Relaxed surfaces of Y2PbO5 (Pnma)

Miller indices refer to the conventional cell with roughly a = 7.6 Å, b = 11.3 Å, c = 5.3 Å. A slab's termination, or an adsorbate's site, needn't be the most stable one. Unless it was free, the lattice is the bulk crystal's, which may come from another functional.

A (031) slab (80 O, 16 Pb and 32 Y atoms), relaxed in r2SCAN:
128
Lattice="7.5503 0 0 0 19.7038 0 0 0 26.4044" pbc="T T F"
O 0.943 5.789 7.675
O 2.832 15.641 7.675
O 3.096 9.067 7.949
O 0.679 18.918 7.949
O 6.604 2.143 8.023
O 4.765 5.775 8.022
O 6.368 9.119 8.034
O 4.722 11.995 8.023
O 6.561 15.626 8.022
O 4.958 18.971 8.034
Y 0.942 7.885 8.353
Y 2.833 17.737 8.353
Y 6.695 4.742 8.566
Y 4.631 14.594 8.566
Pb 0.84 1.202 8.679
Pb 4.75 1.225 8.696
Y 2.797 4.879 8.713
Pb 2.935 11.054 8.679
Pb 6.576 11.077 8.696
Y 0.978 14.731 8.713
Y 4.742 7.729 8.801
Y 6.583 17.581 8.801
O 4.284 3.188 9.064
O 7.041 13.04 9.064
O 2.786 0.392 9.243
O 1.15 3.38 9.187
O 0.989 10.244 9.243
O 2.625 13.232 9.187
O 6.919 6.911 9.569
O 2.499 7.001 9.648
O 4.407 16.763 9.569
O 1.276 16.853 9.648
O 0.587 1.08 10.751
O 6.369 4.538 10.828
O 3.188 10.932 10.751
O 4.956 14.39 10.828
O 4.907 1.128 10.897
O 6.418 10.98 10.897
O 3.12 4.672 10.987
O 0.655 14.524 10.987
O 4.73 7.576 11.128
O 6.596 17.428 11.128
Y 0.905 3.4 11.412
Y 2.87 13.252 11.412
Y 4.72 3.228 11.6
Y 6.605 13.08 11.6
Y 2.802 0.288 11.704
Pb 6.643 6.605 11.68
Pb 2.802 6.653 11.733
Y 0.973 10.14 11.704
Pb 0.974 16.505 11.733
Pb 4.683 16.457 11.68
Y 6.554 0.01 11.877
Y 4.772 9.862 11.877
O 6.981 8.607 12.292
O 4.344 18.459 12.292
O 0.896 5.601 12.376
O 2.609 8.795 12.368
O 2.879 15.453 12.376
O 1.166 18.647 12.368
O 2.561 2.372 12.483
O 1.214 12.224 12.483
O 6.839 2.406 12.61
O 4.486 12.258 12.61
O 3.064 6.438 13.795
O 0.711 16.29 13.795
O 6.336 6.473 13.921
O 4.989 16.325 13.921
O 6.384 0.05 14.037
O 4.671 3.244 14.028
O 4.941 9.902 14.037
O 6.654 13.095 14.028
O 3.206 0.238 14.112
O 0.569 10.09 14.112
Y 2.779 8.834 14.527
Y 0.997 18.686 14.527
Pb 2.868 2.239 14.725
Pb 6.577 2.192 14.671
Y 6.577 8.557 14.7
Pb 4.749 12.044 14.671
Pb 0.908 12.091 14.725
Y 4.748 18.408 14.7
Y 0.945 5.617 14.805
Y 2.83 15.469 14.805
Y 4.68 5.445 14.993
Y 6.645 15.297 14.993
O 0.954 1.269 15.276
O 2.821 11.121 15.276
O 6.896 4.172 15.417
O 4.43 14.024 15.417
O 1.132 7.716 15.507
O 2.643 17.568 15.507
O 2.594 4.307 15.576
O 1.181 14.159 15.576
O 4.362 7.764 15.653
O 6.963 17.616 15.653
O 6.274 1.843 16.757
O 3.144 1.934 16.835
O 5.051 11.695 16.757
O 0.631 11.786 16.835
O 4.926 5.465 17.217
O 6.561 8.452 17.162
O 6.4 15.316 17.217
O 4.764 18.304 17.162
O 0.509 5.656 17.34
O 3.266 15.508 17.34
Y 0.967 1.116 17.604
Y 2.808 10.968 17.604
Y 6.572 3.965 17.691
Pb 0.974 7.619 17.709
Pb 4.615 7.643 17.726
Y 4.753 13.817 17.691
Pb 2.801 17.471 17.709
Pb 6.71 17.495 17.726
Y 2.92 4.103 17.838
Y 0.855 13.955 17.838
Y 4.717 0.959 18.051
Y 6.608 10.811 18.051
O 0.99 3.07 18.382
O 2.829 6.701 18.381
O 1.183 9.577 18.37
O 2.785 12.922 18.382
O 0.946 16.553 18.381
O 2.593 19.429 18.37
O 4.454 9.63 18.456
O 6.871 19.482 18.456
O 4.718 3.055 18.729
O 6.607 12.907 18.729

A (201) slab (80 O, 16 Pb and 32 Y atoms), relaxed in r2SCAN:
128
Lattice="11.0814 0 0 0 13.2281 0 0 0 26.6069" pbc="T T F"
O 0.982 2.811 7.776
O 4.559 2.811 7.776
O 2.77 6.273 7.799
O 6.502 12.908 7.769
O 10.12 12.908 7.769
O 8.311 2.829 7.867
O 6.681 5.92 8.141
O 9.941 5.92 8.141
O 1.154 9.351 8.201
O 4.386 9.351 8.201
Pb 8.311 0.702 8.341
Pb 2.77 3.978 8.458
Y 0.792 7.092 8.511
Y 4.749 7.092 8.511
Y 6.36 3.794 8.646
Y 10.263 3.794 8.646
Pb 8.311 7.245 8.582
O 6.749 8.627 8.575
O 9.873 8.627 8.575
Y 6.289 10.778 8.698
Y 10.333 10.778 8.698
Pb 2.77 10.489 8.812
Y 0.768 0.847 8.917
Y 4.773 0.847 8.917
O 1.133 11.886 9.256
O 4.407 11.886 9.256
O 8.311 11.829 9.481
O 2.77 1.991 9.627
O 1.158 4.875 9.603
O 4.383 4.875 9.603
O 6.602 1.664 9.707
O 10.02 1.664 9.707
O 0.955 7.431 10.694
O 4.586 7.431 10.694
O 6.667 4.226 10.818
O 9.955 4.226 10.818
O 8.311 7.284 10.819
O 2.77 10.442 10.97
O 6.501 10.426 10.995
O 10.121 10.426 10.995
O 1.113 0.565 11.283
O 4.428 0.565 11.283
Pb 8.311 11.761 11.636
Pb 8.311 5.183 11.724
Pb 2.77 8.347 11.726
Y 6.336 8.334 11.726
Y 10.286 8.334 11.726
Y 0.799 11.631 11.684
Y 4.742 11.631 11.684
Pb 2.77 1.841 11.765
Y 0.799 5.227 11.767
Y 4.741 5.227 11.767
Y 6.37 1.929 11.859
Y 10.252 1.929 11.859
O 6.676 12.923 12.244
O 9.946 12.923 12.244
O 1.013 3.106 12.363
O 4.528 3.106 12.363
O 2.77 6.394 12.617
O 8.311 3.111 12.687
O 6.585 6.171 12.729
O 10.037 6.171 12.729
O 1.141 9.212 12.768
O 4.4 9.212 12.768
O 6.682 8.775 13.839
O 9.941 8.775 13.839
O 2.77 1.648 13.92
O 1.044 11.816 13.878
O 4.496 11.816 13.878
O 8.311 11.592 13.99
O 6.553 1.653 14.244
O 10.069 1.653 14.244
O 1.135 5.064 14.363
O 4.405 5.064 14.363
Y 0.829 2.83 14.748
Y 4.712 2.83 14.748
Pb 8.311 2.918 14.842
Y 6.34 12.76 14.84
Y 10.282 12.76 14.84
Y 6.339 6.356 14.923
Y 10.283 6.356 14.923
Pb 8.311 9.64 14.881
Y 0.795 9.653 14.881
Y 4.745 9.653 14.881
Pb 2.77 12.804 14.883
Pb 2.77 6.226 14.971
O 6.654 4.194 15.323
O 9.968 4.194 15.323
O 8.311 7.544 15.637
O 0.961 7.561 15.612
O 4.58 7.561 15.612
O 1.127 0.533 15.789
O 4.414 0.533 15.789
O 2.77 10.703 15.788
O 6.496 10.556 15.913
O 10.126 10.556 15.913
O 1.061 3.095 16.9
O 4.479 3.095 16.9
O 8.311 2.768 16.98
O 6.699 13.112 17.003
O 9.923 13.112 17.003
O 2.77 6.158 17.126
O 6.674 6.1 17.351
O 9.948 6.1 17.351
Y 6.308 3.912 17.689
Y 10.314 3.912 17.689
Pb 8.311 7.497 17.795
Y 0.748 7.209 17.909
Y 4.792 7.209 17.909
Y 0.819 0.965 17.961
Y 4.722 0.965 17.961
O 1.208 9.36 18.032
O 4.332 9.36 18.032
Pb 2.77 10.742 18.025
Pb 8.311 0.781 18.149
Y 6.333 10.895 18.096
Y 10.29 10.895 18.096
Pb 2.77 4.057 18.266
O 6.695 8.636 18.406
O 9.927 8.636 18.406
O 1.141 12.066 18.466
O 4.4 12.066 18.466
O 2.77 1.929 18.74
O 6.522 1.948 18.831
O 10.1 1.948 18.831
O 0.961 5.079 18.838
O 4.58 5.079 18.838
O 8.311 11.713 18.808

A (010) slab (20 O, 4 Pb and 8 Y atoms), relaxed in r2SCAN:
32
Lattice="5.4308 0 0 0 7.5503 0 0 0 26.3814" pbc="T T F"
Pb 4.341 4.149 7.728
O 5.348 2.069 8.165
O 2.835 4.66 9.179
O 5.361 1.067 9.261
O 0.158 4.853 9.413
O 2.596 1.023 9.635
Y 1.411 2.852 9.745
Y 1.481 6.703 9.696
Y 3.937 1.054 11.246
Y 4.282 4.82 11.2
O 0.059 6.973 11.403
O 0.03 2.689 11.52
O 2.752 6.401 11.528
O 2.763 3.262 11.625
O 2.474 1.061 13.197
Pb 1.364 2.954 13.217
O 0.242 4.836 13.184
Pb 1.352 6.729 13.165
O 5.383 7.037 14.756
O 5.394 2.626 14.853
O 2.686 6.464 14.862
O 2.656 3.198 14.978
Y 4.209 4.829 15.136
Y 3.864 1.044 15.181
Y 1.304 6.627 16.637
Y 1.234 2.928 16.686
O 0.119 4.799 16.746
O 2.557 1.078 16.968
O 2.785 4.842 17.121
O 5.311 0.885 17.202
O 2.798 5.844 18.217
Pb 3.805 0.374 18.654
